Relaxed structures from a DFT study of these cases:
- a Ga dangling bond (backed by three N) with Si in place of the Ga near the interface of SiO2 on the polar faces of Al0.25Ga0.75N
- a Ga dangling bond (backed by three N) near the interface of SiO2 on the polar faces of Al0.25Ga0.75N

They can include metastable forms and reference structures, such as a clean host or a free molecule. Learned potentials proposed many of the starting structures, and made any amorphous part.

A periodic cell (Al20Ga58H5N75O73Si34, charge +2), relaxed in r2SCAN:
265
Lattice="11.4786 0 0 -0.4415 11.4701 0 0.8757 -0.6175 24.9292" pbc="T T T"
N 8.501 7.173 0.488
N 2.307 8.834 0.462
N 4.629 11.067 0.597
N 9.414 4.156 0.708
N 0.168 6.445 0.731
N 5.427 7.93 0.704
N 6.245 4.893 0.772
N 3.299 5.716 0.755
N 7.792 10.321 0.849
N 1.892 0.419 0.885
N 10.384 1.131 0.945
N 7.231 1.905 0.883
N 1.046 3.397 0.879
N 10.764 9.564 0.852
N 4.14 2.701 0.982
Ga 8.038 5.409 1.249
Ga 10.296 7.714 1.226
Ga 4.102 9.303 1.212
Ga 6.801 0.081 1.343
Ga 3.756 0.85 1.313
Ga 1.928 7.036 1.276
Ga 7.229 8.513 1.299
Al 1.062 10.067 1.276
Ga 9.022 2.389 1.405
Ga 11.163 4.699 1.351
Al 5.027 6.176 1.39
Al 9.493 10.853 1.434
Al 0.602 1.656 1.466
Ga 5.919 3.17 1.514
Ga 2.795 3.977 1.453
N 10.285 7.73 3.221
N 4.119 9.236 3.232
N 1.113 9.991 3.208
N 6.789 0.092 3.309
N 3.74 0.865 3.313
N 0.639 1.653 3.345
N 11.184 4.693 3.314
N 8.048 5.458 3.254
N 5.015 6.226 3.306
N 1.986 7.02 3.287
N 7.174 8.489 3.263
N 9.458 10.798 3.317
N 8.985 2.409 3.361
N 5.917 3.208 3.442
N 2.82 4.002 3.41
Ga 1.962 0.328 3.873
Ga 10.331 1.125 3.922
Ga 9.397 4.215 3.919
Al 6.337 4.984 3.917
Al 3.275 5.761 3.917
Ga 0.17 6.496 3.866
Ga 8.528 7.232 3.89
Al 5.439 8.004 3.86
Al 2.397 8.775 3.88
Ga 10.796 9.508 3.86
Ga 7.675 10.277 3.909
Ga 4.591 11.024 3.914
Ga 7.225 1.871 3.965
Ga 4.136 2.656 3.959
Ga 1.037 3.439 3.956
N 1.956 0.344 5.836
N 6.349 4.984 5.826
N 5.434 8.045 5.786
N 2.423 8.757 5.82
N 10.795 9.525 5.823
N 10.332 1.119 5.87
N 7.209 1.845 5.915
N 1.014 3.454 5.938
N 9.453 4.222 5.88
N 3.247 5.763 5.869
N 0.195 6.469 5.857
N 8.541 7.26 5.859
N 7.641 10.32 5.882
N 4.619 11.018 5.899
N 4.125 2.666 5.957
Ga 2.795 3.968 6.406
Al 11.181 4.728 6.435
Al 1.923 7.019 6.402
Ga 9.447 10.786 6.448
Al 6.786 0.094 6.487
Ga 3.715 0.825 6.476
Ga 0.625 1.601 6.457
Ga 9 2.404 6.451
Ga 5.941 3.201 6.478
Ga 8.105 5.481 6.513
Ga 5.059 6.272 6.477
Ga 10.316 7.763 6.462
Ga 7.199 8.524 6.495
Al 4.159 9.267 6.455
Ga 1.071 10.037 6.464
N 11.174 4.706 8.331
N 1.925 7.006 8.313
N 6.784 0.117 8.395
N 3.696 0.88 8.446
N 0.663 1.561 8.421
N 9.005 2.393 8.382
N 5.902 3.24 8.449
N 10.3 7.791 8.423
N 4.197 9.238 8.385
N 1.09 10.109 8.448
N 9.463 10.772 8.396
N 8.055 5.463 8.48
N 5.104 6.272 8.494
N 7.16 8.497 8.474
N 2.811 3.941 8.702
Al 4.208 2.619 8.89
Ga 0.904 3.368 8.931
Ga 3.311 5.837 8.909
Ga 10.314 1.092 8.988
Ga 7.245 1.911 9.026
Ga 9.414 4.178 9.017
Ga 0.128 6.493 8.959
Ga 2.4 8.789 8.95
Ga 7.688 10.292 9.013
Ga 4.593 11.041 9.044
Al 1.986 0.37 9.075
Al 6.353 4.963 9.132
Ga 8.539 7.263 9.112
Ga 10.801 9.554 9.102
Al 5.46 8.036 9.159
Si 2.785 3.921 10.694
N 4.064 2.779 10.779
N 10.358 1.148 10.893
N 9.505 4.104 10.926
N 0.186 6.492 10.883
N 2.402 8.646 10.892
N 7.729 10.308 10.934
N 2.037 0.401 11.028
N 7.27 1.941 10.982
N 1.161 3.355 10.973
N 3.182 5.603 10.979
N 4.553 11.046 11.033
N 6.35 4.934 11.094
N 8.566 7.26 11.059
N 10.865 9.597 11.108
Al 1.901 6.922 11.243
N 5.356 8.066 11.16
Ga 6.826 0.124 11.528
Ga 11.243 4.701 11.546
Ga 3.827 1.011 11.599
Al 0.609 1.537 11.595
Al 9.055 2.382 11.571
Ga 5.865 3.112 11.616
Ga 1.218 10.046 11.639
Ga 9.466 10.852 11.587
Ga 8.217 5.421 11.655
Ga 7.25 8.558 11.709
Al 3.971 9.348 11.683
Ga 5.038 6.205 11.818
Ga 10.356 7.763 11.771
O 5.021 1.964 12.977
O 2.646 9.832 13.101
O 11.741 0.992 13.208
O 6.967 -0.002 13.299
O 9.327 2.14 13.257
O 11.439 5.092 13.288
H 10.578 7.836 13.284
O 8.74 5.231 13.355
O 7.506 8.952 13.474
O 4.948 5.939 13.606
O 9.103 11.049 13.729
Si 10.31 1.095 13.983
Si 7.496 10.449 14.063
Si 10.112 5.212 14.203
O 3.26 7.693 14.43
Si 5.143 2.279 14.612
O 6.352 3.385 14.704
Si 2.996 9.273 14.655
Si 4.069 6.345 14.909
O 4.416 9.995 14.858
O 3.65 2.783 14.982
O 2.882 5.251 15.145
O 10.136 3.975 15.225
O 10.108 6.535 15.163
O 5.477 1.005 15.523
O 10.611 1.44 15.523
O 6.893 10.536 15.571
O 1.114 3.227 15.705
Si 2.635 3.773 15.778
O 7.732 5.593 15.816
O 1.917 9.49 15.823
Si 5.323 10.914 15.845
Si 11.032 2.939 16.05
Si 7.093 4.082 16.005
O 4.944 6.596 16.281
Si 8.932 6.66 16.258
O 8.642 8.263 16.476
O 10.943 9.625 16.619
O 8.087 3.013 16.696
O 5.87 4.298 17.047
Si 0.978 9.355 17.169
O 3.02 3.807 17.318
Si 9.49 9.377 17.323
O 4.798 10.552 17.314
O 10.559 3.056 17.598
Si 5.536 5.782 17.61
O 8.648 10.742 17.587
O 9.425 6.151 17.712
O 1.074 7.892 17.899
Si 8.987 2.961 18.062
O 1.449 10.499 18.235
O 6.877 6.3 18.411
Si 3.121 4.59 18.714
O 4.362 5.638 18.697
O 8.781 1.576 18.84
O 9.878 8.889 18.822
Si 8.457 0.004 18.917
O 1.8 5.493 18.944
Si 8.371 5.78 18.891
Si 4.901 10.96 18.884
O 8.481 4.163 19.037
O 6.89 -0.188 19.094
O 4.504 0.861 19.122
Si 1.356 7.018 19.267
Si 1.685 -0.404 19.762
O 3.394 3.397 19.751
O 4.417 9.677 19.766
O 2.11 1.142 19.966
O 2.574 7.757 20.029
Si 3.59 1.828 20.07
O 11.535 6.845 20.239
Si 9.945 9.823 20.161
O 8.653 10.773 20.232
O 11.184 10.85 20.163
O 8.853 6.495 20.253
Si 3.246 9.06 20.711
O 2.127 10.223 20.819
Si 10.148 7.104 21.024
O 10.022 8.698 21.301
O 4.34 1.901 21.499
O 5.783 -0.254 22.078
O 3.641 8.63 22.236
O 10.074 6.436 22.533
Si 5.253 1.167 22.59
O 6.141 8.637 23.183
O 5.346 4.165 23.271
O 11.485 4.282 23.305
O 1.544 7.319 23.271
O 6.461 1.929 23.374
O 10.201 1.912 23.41
O 8.787 4.109 23.417
O 2.753 4.692 23.38
O 7.392 6.246 23.408
O 1.561 0.884 23.521
Ga 6.027 10.382 23.512
O 8.213 -0.563 23.578
O 4.679 6.599 23.565
O 8.738 8.322 23.575
Si 2.707 8.374 23.552
O 10.352 10.342 23.63
Ga 7.025 3.707 23.733
Ga 1.195 5.575 23.691
Si 8.955 6.732 23.667
O 2.034 9.866 23.693
O 4.146 0.669 23.752
Si 10.218 3.46 23.813
Si 6.149 7.231 23.85
Ga 11.294 0.588 23.88
Si 4.206 5.066 23.873
Si 2.737 -0.048 24.045
Si 8.875 9.85 23.998
H 8.064 1.266 24.785
H 1.96 2.773 24.782
H 11.584 9.039 24.759
H 5.1 2.131 24.895

A periodic cell (Al20Ga58H5N75O73Si34), relaxed in r2SCAN:
265
Lattice="11.4786 0 0 -0.4415 11.4701 0 0.8757 -0.6175 24.9292" pbc="T T T"
N 2.264 8.84 0.419
N 8.458 7.182 0.483
N 4.583 11.057 0.556
N 9.362 4.157 0.658
N 6.206 4.893 0.721
N 3.26 5.718 0.692
N 0.12 6.447 0.67
N 5.391 7.926 0.658
N 1.835 0.413 0.839
N 7.183 1.901 0.839
N 0.995 3.394 0.821
N 10.716 9.561 0.813
N 7.741 10.317 0.809
N 10.334 1.136 0.905
N 4.092 2.699 0.932
Ga 7.992 5.406 1.231
Ga 1.882 7.03 1.231
Ga 10.255 7.712 1.206
Ga 4.058 9.293 1.184
Ga 6.752 0.081 1.317
Ga 3.703 0.847 1.273
Ga 11.114 4.699 1.304
Ga 7.179 8.514 1.286
Al 1.012 10.064 1.25
Al 0.553 1.656 1.431
Ga 8.968 2.391 1.375
Ga 2.745 3.977 1.4
Al 4.983 6.172 1.351
Al 9.443 10.853 1.397
Ga 5.871 3.168 1.473
N 7.986 5.446 3.219
N 1.928 7.009 3.224
N 10.227 7.719 3.183
N 7.111 8.484 3.231
N 4.061 9.223 3.187
N 1.054 9.982 3.169
N 6.725 0.088 3.268
N 3.68 0.854 3.251
N 0.582 1.646 3.296
N 8.921 2.406 3.319
N 2.762 3.997 3.337
N 11.122 4.689 3.254
N 4.961 6.215 3.255
N 9.393 10.794 3.271
N 5.862 3.204 3.387
Ga 1.906 0.327 3.845
Ga 0.117 6.481 3.836
Al 5.375 7.988 3.838
Al 2.337 8.758 3.844
Ga 10.73 9.502 3.824
Ga 10.271 1.123 3.885
Ga 7.158 1.87 3.942
Ga 4.076 2.648 3.916
Ga 0.984 3.439 3.915
Ga 9.343 4.208 3.893
Al 6.272 4.971 3.898
Al 3.217 5.747 3.88
Ga 8.464 7.22 3.861
Ga 7.609 10.275 3.883
Ga 4.524 11.018 3.885
N 1.886 0.336 5.794
N 10.256 1.113 5.817
N 9.389 4.213 5.842
N 6.272 4.964 5.799
N 3.181 5.749 5.794
N 0.132 6.449 5.814
N 8.461 7.238 5.813
N 5.359 8.024 5.752
N 2.352 8.731 5.768
N 10.708 9.509 5.77
N 7.556 10.309 5.837
N 4.537 11.003 5.847
N 7.131 1.835 5.88
N 4.062 2.644 5.86
N 0.945 3.45 5.854
Ga 0.551 1.616 6.411
Ga 8.922 2.396 6.425
Ga 2.738 3.945 6.418
Al 11.123 4.701 6.414
Al 1.869 6.984 6.374
Ga 10.24 7.736 6.409
Al 4.085 9.256 6.429
Ga 0.996 10.017 6.403
Ga 9.361 10.785 6.4
Al 6.694 0.081 6.465
Ga 3.652 0.833 6.465
Ga 5.84 3.178 6.481
Ga 8.027 5.458 6.492
Ga 4.967 6.247 6.466
Ga 7.121 8.507 6.466
N 8.919 2.388 8.343
N 11.119 4.672 8.312
N 1.865 6.952 8.285
N 4.112 9.221 8.337
N 9.353 10.779 8.331
N 6.672 0.099 8.351
N 3.612 0.886 8.412
N 0.572 1.589 8.353
N 5.8 3.215 8.444
N 2.762 3.906 8.397
N 7.978 5.43 8.448
N 10.204 7.745 8.352
N 7.075 8.473 8.429
N 0.988 10.062 8.356
N 5.004 6.234 8.481
Ga 10.241 1.099 8.945
Ga 0.948 3.382 8.907
Ga 3.215 5.716 8.917
Ga 0.055 6.472 8.917
Ga 2.326 8.755 8.881
Al 1.883 0.358 8.977
Ga 7.154 1.882 8.999
Al 4.078 2.629 8.976
Ga 9.352 4.155 9.007
Ga 10.664 9.524 8.979
Ga 7.571 10.289 8.976
Al 6.273 4.938 9.13
Ga 8.447 7.23 9.08
Al 5.366 8.01 9.125
Ga 4.471 11.039 9.108
N 1.76 0.314 10.806
N 10.242 1.147 10.85
N 4.004 2.904 10.828
N 11.563 6.487 10.836
N 2.279 8.663 10.83
N 7.199 1.906 10.925
N 9.428 4.088 10.928
N 7.614 10.3 10.885
N 1.104 3.364 10.98
N 8.47 7.228 11.021
N 10.652 9.523 10.964
N 4.467 10.944 11.033
Si 2.732 3.916 11.089
N 6.318 4.942 11.091
N 3.067 5.616 11.074
N 5.295 8.007 11.09
Ga 0.983 10.028 11.232
Al 1.779 6.955 11.256
Ga 6.66 0.108 11.509
Al 0.532 1.484 11.501
Ga 11.165 4.699 11.521
Ga 9.345 10.848 11.497
Al 8.952 2.352 11.554
Ga 5.814 3.108 11.581
Ga 7.161 8.551 11.647
Ga 8.164 5.411 11.688
Ga 10.233 7.743 11.715
Al 3.919 9.262 11.683
Ga 5.017 6.21 11.827
Ga 3.544 0.732 12.353
O 11.691 1.05 13.141
O 5.427 2.259 13.13
O 11.497 5.147 13.243
H 10.514 7.848 13.217
O 3.018 9.174 13.226
O 6.94 -0.053 13.271
O 9.257 2.156 13.253
O 8.822 5.327 13.379
O 7.524 8.926 13.408
O 4.991 6.17 13.641
O 9.096 11.058 13.666
Si 10.285 1.119 13.93
Si 7.509 10.423 13.998
Si 10.203 5.259 14.211
Si 5.418 2.423 14.723
Si 3.208 9.213 14.847
O 6.514 3.601 14.986
O 4.37 10.307 15.022
O 3.882 2.769 15.128
Si 4.318 6.312 15.108
O 10.309 4 15.215
O 3.08 5.234 15.171
O 10.249 6.552 15.222
O 3.653 7.754 15.317
O 10.678 1.459 15.464
O 6.997 10.493 15.538
O 5.85 1.163 15.635
O 1.3 3.198 15.672
Si 2.816 3.763 15.812
O 1.909 9.536 15.788
Si 5.494 11.046 15.903
Si 11.206 2.923 15.992
O 7.99 5.531 16.068
Si 7.346 4.034 16.287
O 5.331 6.225 16.396
Si 9.141 6.662 16.385
O 8.743 8.243 16.572
O 10.963 9.708 16.7
O 8.387 2.913 16.806
Si 1.03 9.424 17.153
O 3.16 3.867 17.367
Si 9.53 9.399 17.411
O 5.11 10.673 17.42
O 6.27 4.117 17.508
O 10.851 3.016 17.583
O 8.622 10.717 17.717
Si 5.816 5.632 17.844
O 9.698 6.231 17.847
O 1.116 7.979 17.939
Si 9.317 2.915 18.145
O 1.528 10.571 18.214
O 7.124 6.258 18.626
Si 3.248 4.653 18.756
O 4.556 5.617 18.843
O 1.956 5.604 18.922
O 9.943 8.895 18.902
Si 5.502 -0.37 18.972
O 9.139 1.557 18.983
Si 8.653 5.765 19.002
Si 8.578 0.05 19.067
O 4.555 0.942 19.143
O 8.852 4.152 19.102
O 7.003 0.085 19.317
Si 1.49 7.109 19.276
Si 1.756 -0.345 19.733
O 3.407 3.462 19.816
O 4.566 9.789 19.819
O 2.137 1.211 19.937
O 2.728 7.866 19.987
Si 3.614 1.889 20.08
Si 10.055 9.826 20.23
O 11.264 10.884 20.161
O 11.739 6.876 20.336
O 9.083 6.466 20.385
O 8.736 10.735 20.36
Si 3.362 9.164 20.713
O 2.228 10.315 20.793
Si 10.357 7.125 21.131
O 10.23 8.72 21.376
O 4.329 1.929 21.525
O 5.763 -0.244 22.073
O 3.67 8.704 22.253
Si 5.232 1.168 22.598
O 10.215 6.479 22.654
O 6.164 8.631 23.129
O 5.331 4.179 23.211
O 1.563 7.309 23.195
O 8.767 4.114 23.346
O 11.488 4.229 23.268
O 2.732 4.71 23.312
O 6.434 1.935 23.378
O 10.149 1.906 23.361
O 7.41 6.256 23.371
O 8.174 -0.56 23.54
O 1.52 0.886 23.468
O 4.678 6.603 23.505
O 8.738 8.332 23.518
Si 2.684 8.392 23.521
Ga 5.991 10.364 23.5
Ga 1.159 5.574 23.64
O 1.963 9.864 23.643
O 10.312 10.358 23.607
O 4.105 0.649 23.727
Ga 7.005 3.723 23.703
Si 8.967 6.75 23.669
Si 10.185 3.454 23.768
Si 4.184 5.076 23.815
Si 6.148 7.229 23.806
Ga 11.254 0.6 23.852
Si 2.683 -0.054 24.006
Si 8.836 9.858 23.966
H 8.016 1.259 24.743
H 1.9 2.765 24.725
H 11.538 9.034 24.721
H 5.063 2.134 24.849

A periodic cell (Al20Ga58H5N75O73Si34, charge +1, net moment 1 μB), relaxed in r2SCAN:
265
Lattice="11.4786 0 0 -0.4415 11.4701 0 0.8757 -0.6175 24.9292" pbc="T T T"
N 2.305 8.835 0.446
N 8.501 7.173 0.484
N 4.63 11.065 0.586
N 9.411 4.154 0.694
N 3.3 5.715 0.733
N 0.166 6.443 0.714
N 5.429 7.929 0.688
N 6.247 4.892 0.754
N 10.763 9.564 0.841
N 7.792 10.321 0.84
N 1.889 0.416 0.869
N 10.382 1.13 0.934
N 7.232 1.903 0.872
N 1.043 3.393 0.858
N 4.141 2.697 0.963
Ga 8.038 5.406 1.249
Ga 10.298 7.713 1.224
Ga 4.102 9.3 1.206
Ga 6.8 0.081 1.342
Ga 3.754 0.848 1.307
Ga 11.161 4.697 1.341
Ga 1.927 7.033 1.265
Ga 7.228 8.512 1.298
Al 1.061 10.066 1.273
Ga 9.021 2.389 1.404
Ga 2.794 3.973 1.434
Al 5.027 6.174 1.377
Al 9.493 10.852 1.432
Al 0.601 1.655 1.459
Ga 5.919 3.169 1.504
N 8.046 5.454 3.247
N 10.283 7.728 3.209
N 4.119 9.232 3.218
N 1.111 9.989 3.197
N 6.787 0.091 3.302
N 3.737 0.861 3.294
N 0.637 1.65 3.331
N 11.181 4.691 3.295
N 5.017 6.222 3.285
N 1.984 7.018 3.263
N 7.172 8.488 3.255
N 9.456 10.797 3.31
N 8.984 2.408 3.356
N 5.918 3.208 3.425
N 2.817 3.999 3.378
Ga 1.961 0.329 3.871
Ga 10.333 1.124 3.924
Ga 4.132 2.656 3.95
Ga 9.4 4.214 3.921
Al 6.332 4.982 3.917
Al 3.273 5.754 3.904
Ga 0.17 6.49 3.861
Ga 8.527 7.229 3.889
Al 5.436 7.996 3.856
Al 2.395 8.77 3.871
Ga 10.794 9.505 3.858
Ga 7.673 10.276 3.91
Ga 4.587 11.023 3.91
Ga 7.222 1.873 3.964
Ga 1.039 3.439 3.951
N 1.953 0.344 5.828
N 6.341 4.981 5.823
N 3.246 5.76 5.824
N 0.194 6.463 5.84
N 5.43 8.037 5.776
N 2.42 8.753 5.8
N 10.79 9.52 5.813
N 10.332 1.117 5.868
N 7.207 1.845 5.911
N 4.126 2.658 5.916
N 1.008 3.452 5.906
N 9.454 4.222 5.878
N 8.539 7.255 5.852
N 7.638 10.317 5.876
N 4.614 11.016 5.887
Ga 2.796 3.97 6.443
Al 11.189 4.723 6.441
Al 1.93 7.004 6.39
Al 4.154 9.262 6.448
Ga 9.446 10.782 6.447
Al 6.781 0.092 6.483
Ga 3.714 0.834 6.472
Ga 0.627 1.613 6.458
Ga 8.998 2.405 6.452
Ga 5.923 3.196 6.478
Ga 8.097 5.477 6.513
Ga 5.033 6.264 6.484
Ga 10.319 7.753 6.463
Ga 7.192 8.517 6.492
Ga 1.07 10.033 6.457
N 11.193 4.699 8.34
N 1.933 6.985 8.28
N 6.778 0.116 8.387
N 3.692 0.889 8.447
N 0.666 1.573 8.428
N 9 2.395 8.38
N 10.303 7.778 8.417
N 4.197 9.237 8.364
N 1.085 10.102 8.426
N 9.459 10.774 8.392
N 5.883 3.235 8.455
N 2.822 3.931 8.467
N 8.047 5.454 8.476
N 5.075 6.261 8.499
N 7.154 8.49 8.466
Al 4.161 2.652 8.884
Ga 0.984 3.389 8.918
Ga 2.393 8.757 8.943
Ga 10.317 1.1 8.982
Ga 7.234 1.913 9.018
Ga 9.426 4.18 9.014
Ga 3.27 5.786 8.953
Ga 0.165 6.501 8.986
Ga 7.681 10.288 9.004
Ga 4.582 11.035 9.033
Al 1.98 0.358 9.064
Al 6.335 4.966 9.131
Ga 8.539 7.255 9.106
Al 5.444 8.025 9.148
Ga 10.801 9.545 9.088
N 4.026 2.789 10.795
N 2.397 8.656 10.841
N 10.35 1.147 10.89
N 9.493 4.106 10.925
N 0.2 6.503 10.889
N 7.719 10.307 10.926
N 2.023 0.388 11.021
N 7.265 1.94 10.974
N 1.163 3.356 11.012
Si 2.775 3.93 10.953
N 3.167 5.588 11
N 8.55 7.254 11.049
N 4.552 11.04 11.027
N 6.331 4.939 11.101
N 5.353 8.063 11.147
N 10.85 9.591 11.091
Ga 6.818 0.122 11.519
Ga 11.226 4.736 11.531
Ga 3.812 0.984 11.578
Al 0.6 1.519 11.588
Al 9.05 2.384 11.568
Ga 5.871 3.116 11.609
Al 1.878 6.972 11.591
Ga 1.219 10.006 11.609
Ga 9.461 10.843 11.564
Ga 8.202 5.423 11.656
Ga 7.239 8.552 11.697
Al 3.946 9.325 11.663
Ga 5.004 6.218 11.829
Ga 10.359 7.75 11.755
O 5.034 1.99 12.98
O 2.676 9.794 13.099
O 11.74 1 13.209
O 6.974 0.027 13.293
O 9.322 2.144 13.257
O 11.406 5.042 13.292
H 10.472 7.837 13.277
O 8.709 5.223 13.367
O 7.48 8.967 13.465
O 4.949 5.976 13.629
O 9.102 11.051 13.73
Si 10.308 1.097 13.976
Si 7.492 10.464 14.049
Si 10.088 5.198 14.203
Si 5.157 2.307 14.612
O 3.342 7.75 14.647
O 6.359 3.418 14.728
Si 3.006 9.314 14.679
O 4.385 10.114 14.869
O 3.655 2.797 14.973
Si 4.107 6.36 14.962
O 2.911 5.268 15.19
O 10.099 6.525 15.165
O 10.123 3.978 15.25
O 10.621 1.444 15.516
O 5.522 1.067 15.558
O 6.899 10.556 15.563
O 1.124 3.246 15.707
Si 2.65 3.783 15.787
O 1.882 9.569 15.809
O 7.747 5.568 15.866
Si 5.341 10.966 15.852
Si 11.043 2.941 16.045
Si 7.114 4.056 16.044
O 5.015 6.538 16.327
Si 8.944 6.645 16.277
O 8.633 8.244 16.5
O 10.912 9.644 16.631
O 8.114 2.975 16.716
O 5.918 4.244 17.124
Si 0.96 9.393 17.154
O 3.044 3.78 17.329
Si 9.467 9.37 17.34
O 4.842 10.585 17.328
O 10.592 3.039 17.603
O 8.603 10.718 17.619
Si 5.576 5.735 17.659
O 9.455 6.148 17.732
O 1.072 7.929 17.891
Si 9.026 2.937 18.075
O 1.424 10.533 18.231
O 6.907 6.268 18.467
Si 3.123 4.587 18.715
O 4.387 5.605 18.735
O 9.871 8.881 18.835
O 8.836 1.558 18.87
O 1.81 5.516 18.893
Si 8.412 5.759 18.913
Si 4.901 10.996 18.895
Si 8.45 0.001 18.951
O 4.471 0.881 19.113
O 8.53 4.143 19.052
O 6.877 -0.118 19.15
Si 1.371 7.037 19.241
Si 1.665 -0.399 19.765
O 3.341 3.405 19.777
O 4.415 9.707 19.767
O 2.092 1.142 19.998
O 2.602 7.759 19.999
Si 3.568 1.837 20.081
O 11.569 6.85 20.24
Si 9.94 9.814 20.173
O 11.162 10.86 20.165
O 8.895 6.472 20.275
O 8.633 10.742 20.259
Si 3.247 9.066 20.7
O 2.104 10.205 20.806
Si 10.186 7.097 21.037
O 10.052 8.691 21.31
O 4.347 1.906 21.493
O 5.783 -0.256 22.074
O 3.641 8.632 22.223
Si 5.255 1.166 22.584
O 10.105 6.44 22.551
O 6.149 8.637 23.164
O 5.352 4.168 23.251
O 11.492 4.27 23.293
O 1.547 7.317 23.253
O 6.463 1.93 23.363
O 10.201 1.909 23.394
O 8.79 4.105 23.395
O 2.758 4.701 23.354
O 7.403 6.249 23.395
O 1.559 0.881 23.502
O 4.688 6.6 23.545
Si 2.706 8.376 23.542
Ga 6.027 10.379 23.511
O 8.214 -0.565 23.566
O 8.745 8.323 23.564
O 10.351 10.344 23.616
O 4.142 0.669 23.737
Ga 7.028 3.71 23.726
Ga 1.195 5.573 23.681
Si 8.964 6.734 23.667
O 2.032 9.868 23.672
Si 10.219 3.456 23.802
Si 6.157 7.233 23.837
Ga 11.293 0.588 23.875
Si 4.21 5.069 23.856
Si 2.733 -0.049 24.034
Si 8.876 9.852 23.992
H 11.582 9.039 24.749
H 8.069 1.262 24.775
H 1.95 2.767 24.761
H 5.104 2.125 24.877
